Relaxed structures: Pnma Sb2Se3(100) on Fm-3m Cs2PtCl6(110)

3 cells of Sb2Se3(100) on 2 of Cs2PtCl6(110), with [01-1] along [1-1-2]; the film is strained by +3.8% and +0.8% in the plane and −1.7% along its normal. The learned potential PET-MAD placed the film on the substrate, for up to three pairs of terminations. DFT then relaxed up to 6 Å on each side of the interface, with the rest of the substrate held and the rest of the film rigid, and the same atoms of each slab alone.

The interface (72 Cl, 24 Cs, 12 Pt, 48 Sb and 72 Se atoms), relaxed in r2SCAN+rVV10:
228
Lattice="7.1792 10.153 0 -7.1792 10.153 0 0 0 60.48" pbc="T T F"
Cl -1.94 5.074 7.349
Cl -1.94 15.227 7.349
Cl 1.934 5.071 7.354
Cl 1.934 15.224 7.354
Cs 0.004 2.634 9.012
Pt 3.588 5.075 8.993
Cl -3.593 7.416 8.989
Cl 3.586 7.416 8.989
Cs 0 7.516 9.017
Cs 0.004 12.787 9.012
Cl -3.59 12.887 8.993
Cl 3.589 12.887 8.993
Pt 3.589 15.228 8.993
Cs 0 17.669 9.017
Cl -1.933 5.074 10.66
Cl 1.934 5.073 10.664
Cl -1.933 15.227 10.66
Cl 1.934 15.226 10.664
Cl -5.534 10.152 10.909
Cl -1.645 10.151 10.909
Cl 1.645 10.152 10.909
Cl 5.535 10.151 10.909
Pt 0.001 0.001 12.577
Cl 0 2.339 12.576
Cs -3.586 7.604 12.586
Cs 3.593 7.604 12.586
Cl 0 7.816 12.579
Pt 0.001 10.154 12.577
Cl 0 12.492 12.576
Cs -3.589 12.701 12.589
Cs 3.59 12.701 12.589
Cl 0 17.969 12.579
Cl -5.526 10.153 14.234
Cl -1.654 10.153 14.234
Cl 1.654 10.153 14.234
Cl 5.526 10.153 14.234
Cl -1.936 5.077 14.516
Cl 1.936 5.077 14.516
Cl -1.936 15.229 14.516
Cl 1.936 15.229 14.516
Cs 0 2.538 16.169
Pt -3.59 5.077 16.169
Pt 3.59 5.077 16.169
Cl -3.59 7.415 16.169
Cl 3.59 7.415 16.169
Cs 0 7.615 16.169
Cs 0 12.691 16.169
Cl -3.59 12.891 16.169
Cl 3.59 12.891 16.169
Cs 0 17.768 16.169
Cl -1.936 5.077 17.823
Cl 1.936 5.077 17.823
Cl -1.936 15.229 17.823
Cl 1.936 15.229 17.823
Cl -5.526 10.153 18.105
Cl -1.654 10.153 18.105
Cl 1.654 10.153 18.105
Cl 5.526 10.153 18.105
Pt 0 0 19.759
Cl 0 2.339 19.759
Cs -3.59 7.615 19.759
Cs 3.59 7.615 19.759
Cl 0 7.814 19.759
Pt 0 10.153 19.759
Cl 0 12.492 19.759
Cs -3.59 12.691 19.759
Cs 3.59 12.691 19.759
Cl 0 17.967 19.759
Cl -5.526 10.153 21.413
Cl -1.654 10.153 21.413
Cl 1.654 10.153 21.413
Cl 5.526 10.153 21.413
Cl -1.936 5.077 21.695
Cl 1.936 5.077 21.695
Cl -1.936 15.229 21.695
Cl 1.936 15.229 21.695
Cl -3.59 7.42 23.333
Cs 0.019 7.616 23.305
Cs 0.016 12.704 23.301
Cs -0.01 2.522 23.384
Pt -3.588 5.081 23.351
Pt 3.588 5.076 23.353
Cl 3.591 7.412 23.367
Cl -3.594 12.89 23.353
Cl 3.593 12.898 23.362
Cs -0.02 17.782 23.366
Cl -1.941 5.081 25.014
Cl 1.935 5.079 25.009
Cl -1.945 15.231 25.014
Cl 1.948 15.242 25.016
Cl 1.75 10.132 25.143
Cl -1.622 10.197 25.084
Cl -5.587 10.159 25.304
Cl 5.459 10.132 25.359
Cs -3.551 7.737 26.817
Cl -0.02 7.84 26.782
Pt 0.027 10.181 26.756
Cl 0.062 12.52 26.769
Cs 3.586 12.581 26.928
Cs -3.608 12.7 26.938
Cs 3.541 7.63 27.043
Pt 7.142 10.105 26.999
Cl -0.024 17.922 26.951
Cl -0.029 2.296 27.066
Cl -1.68 10.284 28.309
Cl 1.634 10.144 28.442
Cl -5.512 10.072 28.576
Cl 5.548 10.078 28.703
Se 1.425 4.638 30.44
Se -0.946 7.907 30.479
Se -3.461 11.471 30.63
Sb -1.107 5.354 31.234
Sb 1.167 1.949 31.257
Se 2.675 8.055 31.287
Sb -3.645 8.728 31.336
Se -2.13 14.804 31.296
Se 0.148 11.414 31.376
Se -4.054 5.885 32.288
Se -6.365 9.257 32.276
Se 5.442 12.559 32.35
Sb 2.915 5.701 32.521
Sb 0.433 9.005 32.51
Sb -1.911 12.486 32.665
Sb 4.858 9.637 33.238
Sb 2.515 13.008 33.274
Sb 0.08 16.389 33.256
Se -0.429 5.802 33.674
Se -2.768 9.258 33.671
Se -5.312 12.672 33.681
Se 4.927 7.105 34.334
Se 2.577 10.512 34.35
Se 0.137 13.933 34.358
Sb -0.766 3.073 34.649
Sb -3.193 6.452 34.661
Sb -5.595 9.863 34.68
Se 6.142 10.422 35.419
Se 3.661 13.919 35.438
Se 1.316 17.281 35.417
Se 2.54 5.445 36.339
Se 0.147 8.83 36.339
Se -2.246 12.214 36.339
Sb 2.786 8.186 37.087
Sb 0.393 11.571 37.087
Sb -2.001 14.955 37.087
Se 1.338 2.062 37.33
Se -1.055 5.446 37.33
Se -3.448 8.83 37.33
Se 3.154 10.959 38.139
Se 0.761 14.344 38.139
Se -1.632 17.728 38.139
Sb 1.229 4.516 38.461
Sb -1.164 7.901 38.461
Sb -3.557 11.285 38.461
Sb 6.287 10.642 39.145
Sb 3.894 14.026 39.145
Sb 1.501 17.411 39.145
Se 1.951 7.578 39.464
Se -0.442 10.963 39.464
Se -2.835 14.347 39.464
Se -1.01 2.943 40.273
Se -3.403 6.327 40.273
Se -5.796 9.712 40.273
Sb 4.724 6.968 40.522
Sb 2.331 10.352 40.522
Sb -0.063 13.737 40.522
Se 4.965 9.713 41.264
Se 2.572 13.097 41.264
Se 0.179 16.482 41.264
Se 1.37 4.636 42.233
Se -1.023 8.02 42.233
Se -3.416 11.405 42.233
Sb 1.122 1.896 42.984
Sb -1.271 5.281 42.984
Sb -3.664 8.665 42.984
Se 2.571 8.013 43.216
Se 0.178 11.397 43.216
Se -2.215 14.782 43.216
Se -1.647 2.492 44.031
Se -4.04 5.877 44.031
Se -6.433 9.261 44.031
Sb 2.686 5.565 44.348
Sb 0.293 8.949 44.348
Sb -2.1 12.333 44.348
Sb 4.797 9.579 45.036
Sb 2.404 12.964 45.036
Sb 0.011 16.348 45.036
Se -0.434 5.882 45.364
Se -2.827 9.266 45.364
Se -5.22 12.65 45.364
Se 4.922 7.132 46.172
Se 2.529 10.516 46.172
Se 0.136 13.9 46.172
Sb -0.808 3.093 46.408
Sb -3.201 6.478 46.408
Sb -5.594 9.862 46.408
Se 6.12 10.515 47.152
Se 3.727 13.9 47.152
Se 1.334 17.284 47.152
Se 2.54 5.445 48.125
Se 0.147 8.83 48.125
Se -2.246 12.214 48.125
Sb 2.804 8.172 48.907
Sb 0.411 11.557 48.907
Sb -1.983 14.941 48.907
Se 1.336 2.056 49.17
Se -1.057 5.44 49.17
Se -3.45 8.825 49.17
Se 3.158 10.957 49.907
Se 0.764 14.341 49.907
Se -1.629 17.725 49.907
Sb 1.279 4.556 50.266
Sb -1.114 7.94 50.266
Sb -3.507 11.325 50.266
Sb 6.458 10.757 51.053
Sb 4.065 14.142 51.053
Sb 1.672 17.526 51.053
Se 1.907 7.535 51.237
Se -0.487 10.919 51.237
Se -2.88 14.304 51.237
Se -0.953 2.981 52.273
Se -3.346 6.365 52.273
Sb 4.793 7.047 52.294
Se -5.739 9.749 52.273
Sb 2.4 10.431 52.294
Sb 0.007 13.816 52.294
Se 4.974 9.708 53.098
Se 2.582 13.092 53.098
Se 0.188 16.476 53.098

The strained slab of Pnma Sb2Se3(100) alone (48 Sb and 72 Se atoms), relaxed in r2SCAN+rVV10:
120
Lattice="7.1792 10.153 0 -7.1792 10.153 0 0 0 35.84" pbc="T T F"
Se 1.421 4.621 6.611
Se -0.973 8.003 6.613
Se -3.366 11.39 6.613
Sb 1.247 1.961 7.406
Sb -1.147 5.343 7.405
Se 2.654 8.027 7.431
Sb -3.543 8.731 7.407
Se 0.26 11.412 7.432
Se -2.133 14.796 7.43
Se -1.626 2.459 8.45
Se -6.408 9.229 8.45
Se -4.017 5.845 8.451
Sb 2.898 5.661 8.664
Sb 0.504 9.044 8.663
Sb -1.887 12.432 8.665
Sb 4.904 9.626 9.41
Sb 2.516 13.012 9.41
Sb 0.12 16.395 9.41
Se -0.403 5.868 9.799
Se -2.794 9.253 9.8
Se -5.189 12.638 9.801
Se 4.963 7.125 10.484
Se 2.57 10.51 10.485
Se 0.177 13.894 10.483
Sb -0.74 3.056 10.797
Sb -3.133 6.443 10.8
Sb -5.527 9.827 10.8
Se 6.142 10.489 11.569
Se 3.749 13.876 11.571
Se 1.355 17.26 11.569
Se 2.564 5.473 12.497
Se 0.171 8.857 12.497
Se -2.222 12.242 12.497
Sb 2.809 8.214 13.244
Sb 0.416 11.598 13.244
Sb -1.977 14.983 13.244
Se 1.362 2.089 13.487
Se -1.031 5.474 13.487
Se -3.424 8.858 13.487
Se 3.178 10.987 14.296
Se 0.785 14.371 14.296
Se -1.608 17.756 14.296
Sb 1.253 4.544 14.618
Sb -1.14 7.928 14.618
Sb -3.533 11.313 14.618
Sb 6.311 10.67 15.302
Sb 3.918 14.054 15.302
Sb 1.525 17.438 15.302
Se 1.975 7.606 15.621
Se -0.418 10.991 15.621
Se -2.811 14.375 15.621
Se -0.986 2.971 16.431
Se -3.38 6.355 16.431
Se -5.773 9.739 16.431
Sb 4.748 6.996 16.679
Sb 2.354 10.38 16.679
Sb -0.039 13.764 16.679
Se 4.989 9.741 17.421
Se 2.596 13.125 17.421
Se 0.203 16.509 17.421
Se 1.394 4.664 18.391
Se -0.999 8.048 18.391
Se -3.392 11.432 18.391
Sb 1.146 1.924 19.141
Sb -1.247 5.309 19.141
Sb -3.64 8.693 19.141
Se 2.595 8.041 19.373
Se 0.202 11.425 19.373
Se -2.191 14.809 19.373
Se -1.623 2.52 20.188
Se -4.016 5.904 20.188
Se -6.409 9.289 20.188
Sb 2.71 5.592 20.505
Sb 0.317 8.977 20.505
Sb -2.076 12.361 20.505
Sb 4.821 9.607 21.194
Sb 2.428 12.992 21.194
Sb 0.035 16.376 21.194
Se -0.41 5.909 21.521
Se -2.803 9.294 21.521
Se -5.196 12.678 21.521
Se 4.946 7.159 22.329
Se 2.553 10.544 22.329
Se 0.16 13.928 22.329
Sb -0.784 3.121 22.566
Sb -3.177 6.505 22.566
Sb -5.57 9.89 22.566
Se 6.144 10.543 23.309
Se 3.751 13.928 23.309
Se 1.358 17.312 23.309
Se 2.564 5.473 24.282
Se 0.171 8.857 24.282
Se -2.222 12.242 24.282
Sb 2.828 8.2 25.064
Sb 0.434 11.584 25.064
Sb -1.959 14.969 25.064
Se 1.36 2.084 25.327
Se -1.033 5.468 25.327
Se -3.426 8.852 25.327
Se 3.181 10.984 26.064
Se 0.788 14.369 26.064
Se -1.605 17.753 26.064
Sb 1.303 4.584 26.424
Sb -1.09 7.968 26.424
Sb -3.483 11.352 26.424
Sb 6.482 10.785 27.21
Sb 4.089 14.169 27.21
Sb 1.696 17.554 27.21
Se 1.93 7.563 27.395
Se -0.463 10.947 27.395
Se -2.856 14.332 27.395
Se -0.929 3.008 28.431
Se -3.322 6.393 28.431
Se -5.715 9.777 28.431
Sb 4.817 7.075 28.452
Sb 2.424 10.459 28.452
Sb 0.031 13.843 28.452
Se 4.998 9.735 29.256
Se 2.605 13.12 29.256
Se 0.212 16.504 29.256
